Relaxed structures from a DFT study of a Mo vacancy in a stack of amorphous Al2O3 between Mo(110) electrodes with 6.2 more O per nm²

They can include metastable forms and reference structures, such as a clean host or a free molecule. Learned potentials proposed many of the starting structures, and made any amorphous part.

A periodic cell (Al66Mo79O113), relaxed in r2SCAN:
258
Lattice="10.3305 0 0 -0.961 10.8722 0 -0.2995 -0.2662 28.168" pbc="T T T"
Mo 1.63 2.453 0.032
Mo 9.393 2.971 0.035
Mo 4.118 4.492 0.009
Mo 8.819 5.818 0.03
Mo 0.986 7.804 0.009
Mo 6.893 1.104 0.141
Mo 4.262 1.672 0.113
Mo 6.52 3.82 0.057
Mo 1.126 5.285 0.145
Mo 3.432 9.881 0.08
Mo 0.848 10.587 0.112
Mo 3.593 7.233 0.244
Mo -0.439 9.558 2.136
Mo 7.288 10.158 2.145
Mo 2.955 0.701 2.22
Mo 7.958 2.009 2.228
Mo 2.698 3.425 2.196
Mo 7.707 4.774 2.187
Mo -0.214 6.867 2.236
Mo 7.467 7.511 2.183
Mo 0.305 1.387 2.259
Mo 5.33 2.701 2.273
Mo 0.011 4.076 2.266
Mo 5.069 5.457 2.29
Mo 2.445 6.131 2.281
Mo 4.854 8.159 2.252
Mo 2.179 8.85 2.326
Mo 4.628 10.814 2.269
Mo 9.416 0.356 4.42
Mo 6.297 6.473 4.417
Mo 1.006 7.852 4.432
Mo 8.699 8.539 4.433
Mo 6.815 1.035 4.472
Mo 4.154 1.701 4.47
Mo 1.503 2.391 4.453
Mo 9.177 3.112 4.461
Mo 6.542 3.732 4.47
Mo 3.904 4.445 4.463
Mo 1.267 5.169 4.456
Mo 8.902 5.811 4.468
Mo 6.036 9.184 4.464
Mo 3.435 9.848 4.478
Mo 0.771 10.552 4.469
Mo 2.705 3.395 6.633
Mo 5.051 5.44 6.595
Mo 2.432 6.131 6.616
Mo 7.483 7.544 6.619
Mo -0.447 9.574 6.63
Mo 2.974 0.668 6.716
Mo 0.301 1.405 6.662
Mo 7.997 2.019 6.714
Mo 5.384 2.669 6.693
Mo 0.028 4.103 6.698
Mo 7.705 4.774 6.683
Mo -0.233 6.84 6.703
Mo 4.861 8.118 6.682
Mo 2.228 8.81 6.683
Mo 7.255 10.231 6.728
Mo 4.669 10.798 6.781
Mo 4.216 1.615 8.85
Mo 3.947 4.271 8.837
Mo 1.377 5.127 8.829
Mo 8.809 5.958 8.757
Mo 6.157 6.208 8.77
Mo 0.974 7.968 8.796
Mo 9.677 0.491 8.864
Mo 1.588 2.366 8.884
Mo 9.231 3.32 8.899
Mo 6.643 3.587 8.923
Mo 6.016 8.787 8.919
Mo 8.729 8.765 8.894
Mo 0.923 10.52 8.876
Mo 3.563 7.091 9.046
Mo 3.519 9.699 8.963
Mo 6.88 1.096 9.144
O 7.479 7.397 10.036
O -0.294 4.995 10.102
O 7.147 10.299 10.121
O 2.628 1.138 10.221
O 2.336 3.851 10.238
O 4.602 5.694 10.239
O 1.729 6.662 10.226
O 5.027 0.343 10.259
O -0.031 2.167 10.273
O 4.524 8.477 10.509
O 6.521 4.184 10.958
Al 0.23 6.52 11.359
O 7.294 1.455 11.46
Al 3.713 0.364 11.593
Al 2.744 3.225 11.81
Al 5.282 5.143 11.825
Al 7.589 7.238 11.808
Al 8.171 -0.038 11.867
Al -0.076 2.161 12.05
Al 7.305 3.071 12.064
O 8.917 6.187 12.128
O 0.441 8.192 12.093
O 9.883 0.436 12.236
O 4.013 2.049 12.167
O 5.914 6.78 12.294
O 8.017 8.903 12.301
Al 4.607 8.139 12.388
O 1.298 10.457 12.363
O 8.999 3.345 12.533
Al -0.394 9.783 12.465
O 3.67 4.588 12.621
O 3.693 9.907 12.614
O 0.883 5.485 12.684
O 3.067 7.3 12.713
Al 2.007 8.816 12.81
O 1.413 2.724 12.881
O 6.072 3.806 13.313
Al 9.563 4.891 13.354
Al 2.478 5.763 13.378
O 6.573 10.525 13.563
Al 4.687 2.647 13.681
O 5.06 8.569 14.149
Al 7.763 9.303 14.054
Al 4.777 10.438 14.076
O 5.621 1.344 14.305
O -0.823 9.607 14.271
O 8.148 5.35 14.404
O 1.734 8.632 14.53
Al 1.73 3.205 14.756
O 0.068 4.067 14.795
O 3.377 2.472 14.871
Al 6.769 4.321 14.918
O 2.25 5.079 15.01
O 7.413 7.931 15.045
O 7.988 3.045 15.434
O -0.187 6.944 15.418
Al 0.164 8.716 15.469
O 5.893 5.843 15.65
Al 8.406 6.58 15.591
Al 5.623 7.702 15.646
O 3.695 10.47 15.572
Al 2.836 9.013 15.859
Al 4.687 1.459 15.971
O 5.557 3.375 16.091
Al 0.81 5.581 16.103
O 0.963 2.313 16.223
Al 9.605 3.169 16.251
O 3.903 7.704 16.342
O 1.374 9.29 16.796
Al 7.11 2.63 16.922
O 6.344 9.114 17
O 9.22 9.12 16.99
O 6.172 1.119 17.088
O -0.436 4.719 17.149
Al 5.574 4.952 17.23
O 8.1 6.652 17.315
O 1.715 6.412 17.434
O 3.486 1.37 17.469
O 8.768 2.132 17.594
Al 1.751 1.715 17.671
Al 7.79 8.348 17.68
O 7.12 4.234 17.805
Al 3.568 6.7 17.771
O 3.859 4.82 17.909
Al 5.712 10.498 17.908
Al 0.212 9.584 18.012
O 5.426 6.637 18.111
Al 8.684 5.252 18.494
O 1.157 0.334 18.625
O 4.207 9.911 18.595
Al 4.183 0.495 18.849
O 1.682 2.985 18.933
Al 1.133 6.839 19.072
O 7.566 0.33 19.305
Al 8.481 1.95 19.328
Al 2.967 4.168 19.252
O 2.956 7.587 19.27
O -0.527 6.409 19.481
O 7.572 8.211 19.479
O 0.331 8.602 19.455
Al 6.27 6.866 19.628
O 9.27 3.808 19.707
O 7.461 5.659 19.908
O 2.199 10.35 19.894
O 5.121 1.36 19.984
O 2.042 5.488 20.034
Al 0.441 3.05 20.197
Al 3.404 9.098 20.157
O 9.958 1.438 20.33
O 7.167 2.749 20.293
Al 9.168 7.906 20.397
Al 0.552 10.662 20.454
O 3.805 3.517 20.657
Al 6.487 0.397 20.805
O 4.924 6.645 20.756
Al 7.746 4.306 20.946
Al 5.461 2.809 21.047
Al 3.153 6.548 20.977
O 4.76 9.65 21.174
O -0.869 9.793 21.284
O 2.602 8.097 21.686
Al 9.509 0.482 21.841
O 1.974 0.759 21.82
O 1.106 3.529 21.803
O 6.111 4.394 21.876
O 6.923 10.57 21.944
O 6.045 1.537 22.22
Al 2.891 3.79 22.214
O 9.058 7.525 22.192
O 8.876 4.706 22.293
O 3.444 5.48 22.417
Al 5.311 5.919 22.435
O 8.926 2.105 22.473
Al 5.873 9.201 22.482
O 6.256 7.492 22.688
Al -0.356 3.46 22.843
Al -1.007 9.142 23.147
Al 2.974 0.865 23.212
Al 7.385 1.932 23.245
O 3.647 2.558 23.22
Al 8.914 6.133 23.299
Al 2.205 8.529 23.35
O -0.125 0.11 23.487
O 2.83 10.165 23.677
O 0.503 8.555 23.877
O 5.341 9.225 24.191
O 7.121 3.306 24.321
O 0.024 5.778 24.298
O 5.141 5.915 24.339
O 7.91 8.98 24.345
O 0.143 3.016 24.432
O 7.599 6.133 24.452
O 7.37 0.844 24.627
O 2.509 7.295 24.613
Al 6.584 7.679 24.571
Al 0.467 1.246 24.753
O 2.197 1.296 24.767
O 2.555 4.32 24.872
Al 4.119 10.271 24.968
Al 6.443 4.796 25.061
Al 3.488 5.856 25.073
Al 3.528 2.665 25.16
Al 0.689 7.256 25.218
O 4.833 1.133 25.318
Al 7.504 10.493 25.265
Al 0.818 4.451 25.376
Al 6.288 2.153 25.493
O 5.104 3.574 25.68
O 9.886 0.423 26.003
O 1.19 5.97 26.469
O 6.57 7.732 26.47
O -0.37 8.08 26.468
O 4.129 9.466 26.526
O 7.001 4.987 26.825
O 4.049 5.886 26.792
O 0.336 3.499 26.884
O 6.755 10.407 26.934
O 7.271 2.311 26.965
O 2.968 2.645 26.963
Mo 8.373 7.917 27.891
Mo 5.871 6.357 27.994
Mo 5.667 8.921 28.006
Mo 9.382 0.267 28.086
